Relaxed surfaces of AlVO3 (R3c)

Miller indices refer to the conventional cell with roughly a = 4.9 Å, c = 13.5 Å. A slab's termination, or an adsorbate's site, needn't be the most stable one. Unless it was free, the lattice is the bulk crystal's, which may come from another functional.

A (11-20) slab with H added as an adsorbate (6 Al, 1 H, 18 O and 6 V atoms, net moment 13 μB), relaxed in r2SCAN+U with the first 10 atoms held:
31
Lattice="5.2616 0 0 0.6297 7.1874 0 0 0 21.4507" pbc="T T F"
O 3.118 5.538 6.099
O 4.861 2.871 6.274
O 0.925 0.748 6.425
V 4.473 4.661 6.888
V 4.321 1.136 7.042
Al 1.802 6.258 7.049
Al 1.194 2.487 7.156
O 1.292 4.302 7.568
O 5.175 6.44 7.716
O 2.77 1.927 7.948
O 5.418 1.914 8.623
O 2.556 6.459 8.674
O 3.937 4.291 8.836
V 2.01 4.65 9.377
Al 4.31 6.15 9.391
V 1.713 1.053 9.56
Al 3.992 2.575 9.581
O 3.598 0.716 10.091
O 2.235 2.889 10.294
O 5.736 5.528 10.36
O 3.108 5.541 10.984
O 4.81 2.88 11.286
O 1.007 0.699 11.364
Al 1.362 2.655 11.843
Al 1.553 6.059 11.8
V 4.655 4.797 11.945
V 4.221 0.984 12.046
O 1.302 4.312 12.521
O 5.3 6.418 12.795
O 2.544 1.91 13.015
H 2.759 2.512 13.733

A (11-20) slab with H added as an adsorbate (6 Al, 1 H, 18 O and 6 V atoms, net moment 13 μB), relaxed in r2SCAN+U with the first 10 atoms held:
31
Lattice="5.2616 0 0 0.6297 7.1874 0 0 0 21.4507" pbc="T T F"
O 3.118 5.538 6.099
O 4.861 2.871 6.274
O 0.925 0.748 6.425
V 4.473 4.661 6.888
V 4.321 1.136 7.042
Al 1.802 6.258 7.049
Al 1.194 2.487 7.156
O 1.292 4.302 7.568
O 5.175 6.44 7.716
O 2.77 1.927 7.948
O 5.418 1.908 8.608
O 2.547 6.494 8.676
O 3.931 4.3 8.82
V 1.995 4.667 9.38
Al 4.29 6.136 9.429
Al 3.989 2.579 9.515
V 1.687 1.05 9.588
O 3.609 0.713 10.129
O 2.252 2.896 10.277
O 5.7 5.537 10.406
O 3.063 5.539 10.926
O 4.914 2.813 11.177
O 0.993 0.678 11.433
Al 1.544 6.04 11.752
Al 1.494 2.733 11.894
V 4.167 1.202 12.031
V 4.572 4.647 11.984
O 1.304 4.385 12.589
O 5.172 6.571 12.844
O 2.833 2.04 12.862
H 5.26 6.514 13.8

A (11-20) slab with H added as an adsorbate (6 Al, 1 H, 18 O and 6 V atoms, net moment 13 μB), relaxed in r2SCAN+U with the first 10 atoms held:
31
Lattice="5.2616 0 0 0.6297 7.1874 0 0 0 21.4507" pbc="T T F"
O 3.118 5.538 6.099
O 4.861 2.871 6.274
O 0.925 0.748 6.425
V 4.473 4.661 6.888
V 4.321 1.136 7.042
Al 1.802 6.258 7.049
Al 1.194 2.487 7.156
O 1.292 4.302 7.568
O 5.175 6.44 7.716
O 2.77 1.927 7.948
O 5.341 1.914 8.58
O 2.568 6.413 8.719
O 3.884 4.332 8.884
Al 4.368 6.154 9.289
V 1.94 4.678 9.449
Al 3.904 2.566 9.469
V 1.626 1.029 9.616
O 3.572 0.612 10.186
O 2.152 2.921 10.319
O 5.723 5.584 10.318
O 4.773 2.784 11.106
O 2.739 5.376 11.577
O 0.807 0.734 11.896
Al 1.308 2.613 11.895
H 3.426 6.069 11.884
V 4.063 1.064 12.011
Al 1.002 5.91 11.985
V 4.071 4.066 12.449
O 0.718 4.143 12.739
O 4.68 6.4 12.67
O 2.96 2.495 12.825

A (11-20) slab with H added as an adsorbate (6 Al, 1 H, 18 O and 6 V atoms, net moment 13 μB), relaxed in r2SCAN+U with the first 10 atoms held:
31
Lattice="5.2616 0 0 0.6297 7.1874 0 0 0 21.4507" pbc="T T F"
O 3.118 5.538 6.099
O 4.861 2.871 6.274
O 0.925 0.748 6.425
V 4.473 4.661 6.888
V 4.321 1.136 7.042
Al 1.802 6.258 7.049
Al 1.194 2.487 7.156
O 1.292 4.302 7.568
O 5.175 6.44 7.716
O 2.77 1.927 7.948
O 5.414 1.912 8.611
O 2.549 6.458 8.685
O 3.938 4.293 8.844
V 1.994 4.651 9.408
Al 4.301 6.118 9.413
V 1.735 1.075 9.502
Al 4.019 2.589 9.591
O 3.596 0.69 10.116
O 2.241 2.906 10.301
O 5.684 5.474 10.409
O 2.975 5.529 11.026
O 0.975 0.747 11.269
O 4.848 2.794 11.262
Al 1.457 6.214 11.694
Al 1.412 2.49 11.844
V 4.554 4.712 12.044
V 4.096 1.066 12.074
O 1.25 4.15 12.717
O 5.311 6.563 12.766
O 2.7 1.866 12.903
H 1.5 4.132 13.645

A (11-20) slab with H added as an adsorbate (6 Al, 1 H, 18 O and 6 V atoms, net moment 13 μB), relaxed in r2SCAN+U with the first 10 atoms held:
31
Lattice="5.2616 0 0 0.6297 7.1874 0 0 0 21.4507" pbc="T T F"
O 3.118 5.538 6.099
O 4.861 2.871 6.274
O 0.925 0.748 6.425
V 4.473 4.661 6.888
V 4.321 1.136 7.042
Al 1.802 6.258 7.049
Al 1.194 2.487 7.156
O 1.292 4.302 7.568
O 5.175 6.44 7.716
O 2.77 1.927 7.948
O 5.409 1.917 8.613
O 2.574 6.5 8.654
O 3.936 4.291 8.842
V 2.027 4.667 9.37
Al 4.319 6.125 9.431
V 1.712 1.044 9.534
Al 4.008 2.569 9.579
O 3.631 0.701 10.122
O 2.247 2.857 10.266
O 0.499 5.496 10.374
O 3.109 5.546 10.94
O 4.849 2.785 11.287
O 1.019 0.695 11.364
Al 1.402 2.673 11.824
Al 1.583 6.028 11.791
V 4.248 0.946 12.008
V 4.66 4.747 12.024
O 1.374 4.304 12.566
O 5.36 6.552 12.795
O 2.655 1.88 12.936
H 2.886 2.461 13.667

A (11-20) slab with H added as an adsorbate (6 Al, 1 H, 18 O and 6 V atoms, net moment 13 μB), relaxed in r2SCAN+U with the first 10 atoms held:
31
Lattice="5.2616 0 0 0.6297 7.1874 0 0 0 21.4507" pbc="T T F"
O 3.118 5.538 6.099
O 4.861 2.871 6.274
O 0.925 0.748 6.425
V 4.473 4.661 6.888
V 4.321 1.136 7.042
Al 1.802 6.258 7.049
Al 1.194 2.487 7.156
O 1.292 4.302 7.568
O 5.175 6.44 7.716
O 2.77 1.927 7.948
O 5.376 1.924 8.583
O 2.541 6.427 8.711
O 3.932 4.304 8.837
Al 4.312 6.148 9.345
V 1.988 4.651 9.383
Al 3.949 2.555 9.488
V 1.677 1.055 9.586
O 3.645 0.683 10.139
O 2.259 2.92 10.339
O 5.66 5.516 10.404
O 2.981 5.528 11.093
O 4.823 2.838 11.191
O 0.93 0.753 11.7
Al 1.368 2.677 11.855
V 4.52 4.679 11.879
Al 1.422 6.022 11.868
V 4.221 0.957 11.965
O 1.115 4.288 12.612
O 5.062 6.412 12.727
O 2.856 2.14 12.92
H 2.654 1.936 13.836

A (11-20) slab (6 Al, 18 O and 6 V atoms, net moment 12 μB), relaxed in r2SCAN+U with the first 10 atoms held:
30
Lattice="5.2616 0 0 0.6297 7.1874 0 0 0 21.4507" pbc="T T F"
O 3.118 5.538 6.099
O 4.861 2.871 6.274
O 0.925 0.748 6.425
V 4.473 4.661 6.888
V 4.321 1.136 7.042
Al 1.802 6.258 7.049
Al 1.194 2.487 7.156
O 1.292 4.302 7.568
O 5.175 6.44 7.716
O 2.77 1.927 7.948
O 5.41 1.913 8.609
O 2.552 6.48 8.681
O 3.926 4.298 8.83
V 2.009 4.648 9.374
Al 4.309 6.158 9.392
V 1.694 1.055 9.575
Al 3.994 2.563 9.557
O 3.612 0.703 10.12
O 2.236 2.885 10.269
O 5.725 5.505 10.341
O 3.084 5.519 11.002
O 4.858 2.846 11.236
O 0.979 0.707 11.381
Al 1.507 6.08 11.793
Al 1.483 2.663 11.901
V 4.634 4.729 11.906
V 4.152 1.067 12.063
O 1.237 4.341 12.527
O 5.174 6.466 12.675
O 2.798 1.947 12.852
